Relaxed structures: Mg0.3125Zn0.6875O/Cd0.0625Zn0.9375O on Cd0.0625Zn0.9375O(0001)

Each layer is strained to the substrate's lattice, and an alloy is one quasirandom cell.

Bulk Mg0.3125Zn0.6875O, strained in its (0001) plane (5 Mg, 16 O and 11 Zn atoms), relaxed in r2SCAN+rVV10:
32
Lattice="6.502 0 0 -3.251 5.6309 0 0 0 10.293" pbc="T T T"
O 1.626 0.926 0.677
O 4.898 0.926 0.704
O 0.006 3.748 0.676
O 3.261 3.756 0.669
Mg -1.611 4.679 1.244
Mg 1.627 4.668 1.242
Mg 0.02 1.886 1.251
Zn 3.254 1.875 1.255
O -0.021 1.871 3.228
O 3.246 1.875 3.245
O -1.63 4.691 3.22
O 1.618 4.699 3.215
Zn 1.612 0.941 3.833
Mg 4.861 0.931 3.828
Zn 0.002 3.753 3.837
Zn 3.236 3.759 3.833
O 4.886 0.949 5.795
O 1.609 0.952 5.82
O 0 3.751 5.822
O 3.247 3.76 5.819
Mg -0.011 1.884 6.421
Zn 3.254 1.868 6.399
Zn -1.621 4.705 6.402
Zn 1.616 4.712 6.412
O -0.001 1.875 8.39
O 3.258 1.872 8.385
O -1.622 4.695 8.392
O 1.628 4.699 8.401
Zn 1.631 0.944 8.992
Zn 4.877 0.945 9.017
Zn 3.255 3.746 8.98
Zn 0.002 3.752 8.992

A superlattice of the two layers (2 Cd, 9 Mg, 48 O and 37 Zn atoms), relaxed in r2SCAN:
96
Lattice="6.502 0 0 -3.251 5.6309 0 0 0 31.1743" pbc="T T T"
O 3.254 3.765 0.642
O 1.633 0.917 0.692
O 4.873 0.915 0.706
O 0 3.769 0.693
Mg 0.006 1.884 1.212
Zn 3.248 1.887 1.268
Mg -1.623 4.68 1.267
Mg 1.626 4.671 1.262
O -0.02 1.871 3.191
O 3.253 1.879 3.247
O -1.633 4.689 3.224
O 1.624 4.704 3.218
Zn 1.61 0.946 3.823
Mg 4.873 0.937 3.822
Zn 0.005 3.747 3.828
Zn 3.237 3.759 3.847
O 1.613 0.95 5.804
O 4.897 0.952 5.78
O 0.005 3.743 5.807
O 3.249 3.761 5.822
Mg 0 1.88 6.412
Zn 3.26 1.865 6.391
Zn -1.613 4.702 6.397
Zn 1.615 4.715 6.409
O 0.001 1.878 8.37
O 3.257 1.872 8.371
O -1.618 4.697 8.38
O 1.623 4.702 8.389
Zn 1.629 0.946 8.988
Zn 4.88 0.95 9.006
Zn 0.002 3.75 8.992
Zn 3.254 3.75 8.963
O 3.255 3.765 10.933
O 1.614 0.931 10.96
O 4.896 0.932 10.98
O 0.002 3.749 10.964
Mg 0.01 1.887 11.55
Zn 3.248 1.886 11.526
Mg -1.621 4.683 11.518
Mg 1.627 4.676 11.516
O -0.019 1.869 13.519
O 3.255 1.887 13.505
O -1.643 4.682 13.478
O 1.634 4.7 13.475
Zn 1.63 0.933 14.09
Mg 4.855 0.926 14.097
Zn 0.005 3.768 14.09
Zn 3.237 3.758 14.135
O 4.767 0.875 16.041
O 1.736 0.874 16.055
O 3.247 3.754 16.139
O 0.001 3.884 16.054
Zn 3.256 1.874 16.747
Zn -1.627 4.691 16.744
Cd -0.002 1.877 16.813
Zn 1.624 4.7 16.751
O 3.251 1.87 18.742
O -1.622 4.693 18.741
O 1.62 4.695 18.745
O -0.001 1.876 18.989
Zn 1.657 0.918 19.423
Zn 4.844 0.92 19.427
Zn -0.001 3.79 19.424
Zn 3.251 3.752 19.352
O 3.251 3.752 21.335
O 1.638 0.93 21.401
O 4.865 0.93 21.404
O 0 3.767 21.402
Zn 0.001 1.876 21.975
Zn 3.251 1.893 21.996
Zn -1.641 4.682 21.996
Zn 1.641 4.682 21.996
O 0.001 1.874 23.976
O 3.252 1.895 23.968
O -1.642 4.679 23.967
O 1.643 4.679 23.967
Zn 1.638 0.929 24.555
Zn 4.866 0.929 24.554
Zn 0.001 3.763 24.556
Zn 3.251 3.752 24.624
O 1.735 0.873 26.52
O 4.769 0.872 26.519
O 0.001 3.877 26.522
O 3.251 3.752 26.618
Zn 3.252 1.871 27.213
Zn -1.622 4.692 27.217
Zn 1.623 4.692 27.22
Cd 0 1.874 27.292
O 3.254 1.87 29.208
O -1.622 4.691 29.213
O 1.624 4.692 29.217
O 0 1.872 29.477
Zn 3.253 3.746 29.833
Zn 1.667 0.918 29.897
Zn 4.837 0.918 29.907
Zn 0 3.792 29.898

A superlattice of the two layers (1 Cd, 7 Mg, 48 O and 40 Zn atoms), relaxed in r2SCAN:
96
Lattice="6.502 0 0 -3.251 5.6309 0 0 0 31.1743" pbc="T T T"
O -0.017 1.867 0.648
O 3.253 1.872 0.662
O -1.636 4.685 0.663
O 1.623 4.695 0.661
Mg 4.869 0.932 1.244
Zn 1.619 0.943 1.255
Zn 0.002 3.745 1.258
Zn 3.236 3.745 1.275
O 1.616 0.944 3.24
O 4.896 0.945 3.209
O 0.004 3.739 3.244
O 3.25 3.752 3.253
Mg 0 1.873 3.848
Zn 3.262 1.858 3.832
Zn -1.615 4.696 3.836
Zn 1.617 4.707 3.844
O 0.002 1.872 5.81
O 3.258 1.869 5.814
O -1.62 4.691 5.823
O 1.627 4.695 5.829
Zn 1.63 0.941 6.433
Zn 4.88 0.943 6.449
Zn 0.003 3.746 6.435
Zn 3.255 3.745 6.422
O 1.618 0.929 8.408
O 4.896 0.929 8.427
O 0.004 3.748 8.41
O 3.257 3.763 8.4
Mg 0.011 1.885 8.995
Zn 3.251 1.878 8.99
Mg -1.614 4.684 8.981
Mg 1.624 4.677 8.979
O -1.626 4.692 10.948
O 1.624 4.706 10.945
O -0.016 1.87 10.963
O 3.258 1.874 10.976
Zn 1.622 0.941 11.572
Mg 4.87 0.933 11.573
Zn 0.008 3.755 11.572
Zn 3.242 3.759 11.572
O 4.896 0.954 13.533
O 1.619 0.952 13.555
O 0.006 3.749 13.554
O 3.253 3.762 13.555
Mg 0.003 1.884 14.159
Zn 3.262 1.871 14.153
Zn -1.612 4.704 14.151
Zn 1.621 4.713 14.156
O 0.003 1.885 16.12
O 3.255 1.879 16.138
O -1.619 4.702 16.138
O 1.624 4.703 16.14
Zn 3.254 3.76 16.731
Zn 1.622 0.949 16.754
Zn 4.886 0.95 16.756
Zn 0.002 3.755 16.755
O 1.622 0.946 18.737
O 4.88 0.946 18.738
O 0 3.755 18.738
O 3.251 3.759 18.712
Zn 3.251 1.89 19.336
Zn -1.632 4.694 19.336
Zn 1.633 4.694 19.335
Zn 0.001 1.882 19.363
O 3.248 1.897 21.315
O -1.643 4.687 21.315
O 1.638 4.687 21.315
O -0.002 1.88 21.356
Zn 1.639 0.932 21.921
Zn 4.858 0.932 21.92
Zn -0.002 3.776 21.921
Zn 3.248 3.756 21.974
O 1.732 0.875 23.889
O 4.758 0.874 23.887
O -0.005 3.884 23.889
O 3.244 3.754 23.977
Cd -0.006 1.877 24.65
Zn 3.246 1.876 24.592
Zn -1.631 4.693 24.589
Zn 1.619 4.694 24.592
O 3.244 1.871 26.593
O -1.632 4.692 26.588
O 1.615 4.694 26.593
O -0.011 1.874 26.833
Zn 3.243 3.752 27.211
Zn 1.648 0.918 27.271
Zn 4.836 0.918 27.284
Zn -0.009 3.788 27.27
O -0.009 3.767 29.249
O 3.244 3.751 29.201
O 1.631 0.926 29.25
O 4.856 0.928 29.266
Zn -0.001 1.878 29.827
Zn 3.237 1.888 29.86
Zn -1.643 4.683 29.86
Zn 1.627 4.676 29.859
